Relaxed surfaces of DyNiBi (F-43m)

Miller indices refer to the conventional cell with roughly a = 6.4 Å. A slab's termination, or an adsorbate's site, needn't be the most stable one. Unless it was free, the lattice is the bulk crystal's, which may come from another functional.

A (100) slab (10 Bi, 10 Dy and 10 Ni atoms), relaxed in r2SCAN:
30
Lattice="6.4276 0 0 0 6.4276 0 0 0 31.4091" pbc="T T F"
Ni 1.607 4.821 8.154
Bi 3.269 0.056 9.18
Bi 6.372 3.158 9.18
Dy 3.212 3.216 9.354
Dy 0.002 6.426 9.354
Ni 1.607 1.607 10.913
Ni 4.821 4.821 10.914
Bi 6.421 0.007 12.51
Dy 0.01 3.224 12.465
Bi 3.22 3.207 12.51
Dy 3.204 6.417 12.465
Ni 4.821 1.607 14.091
Ni 1.607 4.821 14.096
Dy 0.001 0 15.705
Bi 3.216 0 15.705
Dy 3.213 3.214 15.705
Bi 6.426 3.214 15.705
Ni 1.607 1.607 17.313
Ni 4.821 4.821 17.318
Dy 3.204 0.01 18.944
Dy 0.01 3.204 18.944
Bi 3.22 3.221 18.9
Bi 6.421 6.421 18.9
Ni 4.821 1.607 20.495
Ni 1.607 4.821 20.496
Dy 0.002 0.002 22.055
Dy 3.212 3.212 22.055
Bi 6.372 3.269 22.229
Bi 3.269 6.372 22.229
Ni 1.607 1.607 23.255

A (100) slab (5 Bi, 5 Dy and 5 Ni atoms), relaxed in r2SCAN with the first 6 atoms held:
15
Lattice="4.545 0 0 0 4.545 0 0 0 29.8022" pbc="T T F"
Dy 0 0 12.491
Bi 2.273 2.273 12.491
Ni 0 2.273 14.098
Bi 0 0 15.705
Dy 2.273 2.273 15.705
Ni 2.273 0 17.311
Ni 0 2.273 8.055
Bi 0 0 9.194
Dy 2.273 2.273 9.337
Ni 2.273 0 10.921
Dy 0 0 18.935
Bi 2.273 2.273 18.897
Ni 0 2.273 20.5
Dy 2.273 2.273 22.051
Bi 0 0 22.199

A (110) slab (7 Bi, 7 Dy and 7 Ni atoms), relaxed in r2SCAN:
21
Lattice="4.545 0 0 0 6.4276 0 0 0 28.9751" pbc="T T F"
Bi 0 3.237 7.492
Dy 0 0.036 7.752
Ni 2.273 1.636 7.887
Dy 2.273 3.186 9.903
Ni 0 4.861 9.925
Bi 2.273 6.385 9.96
Ni 2.273 1.587 12.225
Bi 0 3.208 12.204
Dy 0 6.425 12.221
Dy 2.273 3.191 14.488
Ni 0 4.811 14.488
Bi 2.273 6.403 14.488
Ni 2.273 1.587 16.75
Bi 0 3.208 16.771
Dy 0 6.425 16.754
Bi 2.273 6.385 19.015
Dy 2.273 3.186 19.072
Ni 0 4.861 19.051
Ni 2.273 1.636 21.088
Dy 0 0.036 21.223
Bi 0 3.237 21.483

A (210) slab (20 Bi, 20 Dy and 20 Ni atoms), relaxed in r2SCAN:
60
Lattice="6.4276 0 0 0 14.3726 0 0 0 29.7126" pbc="T T F"
Ni 4.777 1.842 8.038
Bi 3.129 14.195 8.187
Bi 6.304 7.11 8.279
Dy 6.396 0.005 8.522
Dy 3.104 7.295 8.568
Ni 1.573 5.163 9.323
Ni 4.799 12.274 9.324
Bi 0.043 2.959 9.696
Dy 0.033 9.965 9.812
Bi 3.24 10.119 9.752
Dy 3.219 2.802 9.853
Ni 1.586 0.708 10.552
Ni 4.792 7.922 10.574
Bi 3.261 5.735 11.289
Dy 0.022 5.776 11.255
Bi 0.059 12.889 11.284
Dy 3.256 12.951 11.255
Ni 4.828 3.587 11.972
Ni 1.606 10.763 11.975
Bi 3.229 1.438 12.704
Dy 0.009 1.45 12.653
Bi 0.012 8.631 12.709
Dy 3.223 8.643 12.7
Ni 1.632 6.477 13.43
Ni 4.85 13.659 13.426
Bi 0.026 4.309 14.13
Dy 3.236 4.311 14.143
Dy 0.024 11.495 14.15
Bi 3.241 11.496 14.148
Ni 1.623 2.152 14.843
Ni 4.837 9.346 14.87
Bi 0.027 0.002 15.565
Dy 3.238 0.004 15.563
Dy 0.022 7.187 15.57
Bi 3.24 7.189 15.582
Ni 4.846 5.021 16.283
Ni 1.636 12.212 16.286
Dy 0.009 2.855 17.013
Bi 3.226 2.867 17.003
Bi 0.015 10.061 17.009
Dy 3.223 10.048 17.059
Ni 4.82 0.735 17.737
Ni 1.614 7.911 17.741
Bi 0.047 5.763 18.424
Bi 3.273 12.982 18.428
Dy 3.236 5.722 18.458
Dy 0.042 12.92 18.457
Ni 1.578 3.576 19.139
Ni 4.8 10.79 19.161
Dy 3.247 1.533 19.9
Dy 0.005 8.696 19.86
Bi 0.026 1.38 19.961
Bi 3.257 8.539 20.017
Ni 4.787 6.335 20.389
Ni 1.585 13.597 20.388
Dy 6.318 4.203 21.145
Dy 3.182 11.494 21.191
Bi 3.091 4.388 21.434
Bi 6.343 11.676 21.525
Ni 1.563 9.656 21.675

A (310) slab (11 Bi, 11 Dy and 11 Ni atoms), relaxed in r2SCAN with the first 12 atoms held:
33
Lattice="6.4276 0 0 0 10.163 0 0 0 26.5193" pbc="T T F"
Dy 0 2.033 11.735
Bi 3.214 2.033 11.735
Ni 1.607 7.114 11.735
Ni 4.821 0 12.751
Bi 0 5.081 12.751
Dy 3.214 5.081 12.751
Ni 1.607 3.049 13.768
Dy 0 8.13 13.768
Bi 3.214 8.13 13.768
Bi 0 1.016 14.784
Dy 3.214 1.016 14.784
Ni 4.821 6.098 14.784
Bi 3.077 10.09 7.587
Dy 6.283 0.146 7.849
Bi 0.014 3.1 8.645
Dy 3.237 2.981 8.733
Ni 4.796 8.25 8.883
Bi 3.257 6.088 9.585
Ni 1.583 1.023 9.739
Dy 0.045 6.063 9.72
Ni 4.817 4.066 10.724
Bi 0.045 9.133 10.746
Dy 3.236 9.143 10.701
Dy 0.015 4.086 15.767
Ni 1.535 9.177 15.789
Bi 3.27 4.032 15.895
Ni 4.758 1.919 16.623
Dy 3.168 7.205 16.76
Bi 6.374 7.104 16.951
Ni 1.62 5.22 17.454
Dy 6.354 0.006 17.747
Bi 3.073 0.25 18.02
Ni 4.696 8.436 18.441
